Relaxed structures: Ir(001) on La2SiO5(100) (X1 oxyorthosilicate structure)

The metal film is strained to fit the substrate, and the learned potential PET-MAD placed it. DFT then relaxed the substrate's upper half and the film's two nearest planes, with the rest of the film rigid.

The strained film alone (60 Ir atoms), relaxed in r2SCAN+rVV10:
60
Lattice="-7.4629 0 0 0 -14.0626 0 0 0 26.2601" pbc="T T F"
Ir -5.636 -11.745 14.64
Ir -5.636 -8.945 14.64
Ir -5.637 -6.119 14.639
Ir -5.636 -3.314 14.641
Ir -5.636 -0.506 14.64
Ir -3.313 -13.161 14.925
Ir -0.493 -13.161 14.925
Ir -3.313 -10.347 14.926
Ir -0.496 -10.347 14.925
Ir -3.313 -7.533 14.924
Ir -0.498 -7.534 14.926
Ir -3.314 -4.723 14.926
Ir -0.496 -4.723 14.925
Ir -3.314 -1.908 14.925
Ir -0.495 -1.908 14.925
Ir -1.904 -11.754 16.728
Ir -1.904 -8.941 16.732
Ir -1.904 -6.126 16.732
Ir -1.904 -3.315 16.727
Ir -1.904 -0.503 16.73
Ir -6.88 -11.752 16.893
Ir -4.391 -11.755 16.893
Ir -6.88 -8.94 16.891
Ir -4.391 -8.941 16.894
Ir -6.879 -6.128 16.891
Ir -4.391 -6.131 16.892
Ir -6.88 -3.316 16.893
Ir -4.391 -3.315 16.893
Ir -6.88 -0.503 16.893
Ir -4.391 -0.503 16.893
Ir -5.636 -13.159 18.789
Ir -3.148 -13.159 18.789
Ir -0.66 -13.159 18.789
Ir -5.636 -10.347 18.789
Ir -3.148 -10.347 18.789
Ir -0.66 -10.347 18.789
Ir -5.636 -7.534 18.789
Ir -3.148 -7.534 18.789
Ir -0.66 -7.534 18.789
Ir -5.636 -4.722 18.789
Ir -3.148 -4.722 18.789
Ir -0.66 -4.722 18.789
Ir -5.636 -1.909 18.789
Ir -3.148 -1.909 18.789
Ir -0.66 -1.909 18.789
Ir -6.879 -11.753 20.706
Ir -4.392 -11.753 20.706
Ir -1.904 -11.753 20.706
Ir -6.879 -8.94 20.706
Ir -4.392 -8.94 20.706
Ir -1.904 -8.94 20.706
Ir -6.879 -6.128 20.706
Ir -4.392 -6.128 20.706
Ir -1.904 -6.128 20.706
Ir -6.879 -3.315 20.706
Ir -4.392 -3.315 20.706
Ir -1.904 -3.315 20.706
Ir -6.879 -0.503 20.706
Ir -4.392 -0.503 20.706
Ir -1.904 -0.503 20.706

The substrate's slab alone (16 La, 40 O and 8 Si atoms), relaxed in r2SCAN+rVV10:
64
Lattice="-7.4629 0 0 0 -14.0626 0 0 0 26.2601" pbc="T T F"
O -7.01 -11.98 5.517
O -2.059 -10.687 5.5
O -4.18 -8.465 5.518
O -1.668 -7.17 5.501
O -7.01 -4.949 5.517
O -2.059 -3.655 5.5
O -4.18 -1.433 5.518
O -1.668 -0.139 5.501
La -4.406 -10.791 5.561
La -6.784 -7.275 5.561
La -4.406 -3.76 5.561
La -6.784 -0.244 5.561
Si -0.591 -10.869 6.141
Si -3.137 -7.353 6.142
Si -0.591 -3.838 6.141
Si -3.137 -0.322 6.142
O -4.153 -13.062 6.192
O -7.038 -9.546 6.192
O -4.153 -6.03 6.192
O -7.038 -2.514 6.192
O -0.87 -11.12 7.774
O -4.633 -10.756 7.822
O -2.858 -7.604 7.774
O -6.56 -7.241 7.823
O -0.87 -4.089 7.774
O -4.633 -3.725 7.822
O -2.858 -0.572 7.774
O -6.56 -0.209 7.823
La -4.654 -13.073 8.697
La -6.54 -9.557 8.697
La -4.654 -6.041 8.697
La -6.54 -2.526 8.697
La -0.937 -13.291 8.994
La -2.793 -9.776 8.993
La -0.937 -6.26 8.994
La -2.793 -2.745 8.993
O -2.84 -12.123 9.839
O -0.891 -8.607 9.84
O -2.84 -5.092 9.839
O -0.891 -1.576 9.84
O -6.592 -11.777 9.889
O -4.602 -8.261 9.888
O -6.592 -4.746 9.889
O -4.602 -1.23 9.888
O -0.429 -13.324 11.488
Si -6.869 -12.005 11.528
O -3.303 -9.808 11.487
Si -4.325 -8.49 11.527
O -0.429 -6.292 11.488
Si -6.869 -4.974 11.528
O -3.303 -2.777 11.487
Si -4.325 -1.458 11.527
La -3.066 -12.085 12.107
O -0.446 -10.883 12.135
La -0.665 -8.569 12.107
O -3.286 -7.368 12.134
La -3.066 -5.053 12.107
O -0.446 -3.852 12.135
La -0.665 -1.538 12.107
O -3.286 -0.337 12.134
O -5.407 -12.179 12.179
O -5.788 -8.664 12.178
O -5.407 -5.148 12.179
O -5.788 -1.633 12.178

The strained film alone (60 Ir atoms), relaxed in r2SCAN+rVV10:
60
Lattice="-7.4629 0 0 0 -14.0626 0 0 0 26.2601" pbc="T T F"
Ir -7.314 -11.43 14.259
Ir -4.826 -11.43 14.259
Ir -2.339 -11.43 14.259
Ir -7.314 -8.618 14.259
Ir -4.826 -8.618 14.259
Ir -2.339 -8.618 14.259
Ir -7.314 -5.805 14.259
Ir -4.826 -5.805 14.259
Ir -2.339 -5.805 14.259
Ir -7.314 -2.992 14.259
Ir -4.826 -2.992 14.259
Ir -2.339 -2.992 14.259
Ir -7.314 -0.18 14.259
Ir -4.826 -0.18 14.259
Ir -2.339 -0.18 14.259
Ir -6.07 -12.836 16.141
Ir -3.582 -12.836 16.141
Ir -1.094 -12.836 16.141
Ir -6.07 -10.024 16.141
Ir -3.582 -10.024 16.141
Ir -1.094 -10.024 16.141
Ir -6.07 -7.211 16.141
Ir -3.582 -7.211 16.141
Ir -1.094 -7.211 16.141
Ir -6.07 -4.399 16.141
Ir -3.582 -4.399 16.141
Ir -1.094 -4.399 16.141
Ir -6.07 -1.586 16.141
Ir -3.582 -1.586 16.141
Ir -1.094 -1.586 16.141
Ir -7.313 -11.429 18.112
Ir -4.826 -11.429 18.112
Ir -2.338 -11.429 18.112
Ir -7.313 -8.617 18.112
Ir -4.826 -8.617 18.112
Ir -2.338 -8.617 18.112
Ir -7.313 -5.804 18.112
Ir -4.826 -5.804 18.112
Ir -2.338 -5.804 18.112
Ir -7.313 -2.992 18.112
Ir -4.826 -2.992 18.112
Ir -2.338 -2.992 18.112
Ir -7.313 -0.179 18.112
Ir -4.826 -0.179 18.112
Ir -2.338 -0.179 18.112
Ir -6.069 -12.836 20.029
Ir -3.582 -12.836 20.029
Ir -1.094 -12.836 20.029
Ir -6.069 -10.023 20.029
Ir -3.582 -10.023 20.029
Ir -1.094 -10.023 20.029
Ir -6.069 -7.211 20.029
Ir -3.582 -7.211 20.029
Ir -1.094 -7.211 20.029
Ir -6.069 -4.398 20.029
Ir -3.582 -4.398 20.029
Ir -1.094 -4.398 20.029
Ir -6.069 -1.586 20.029
Ir -3.582 -1.586 20.029
Ir -1.094 -1.586 20.029
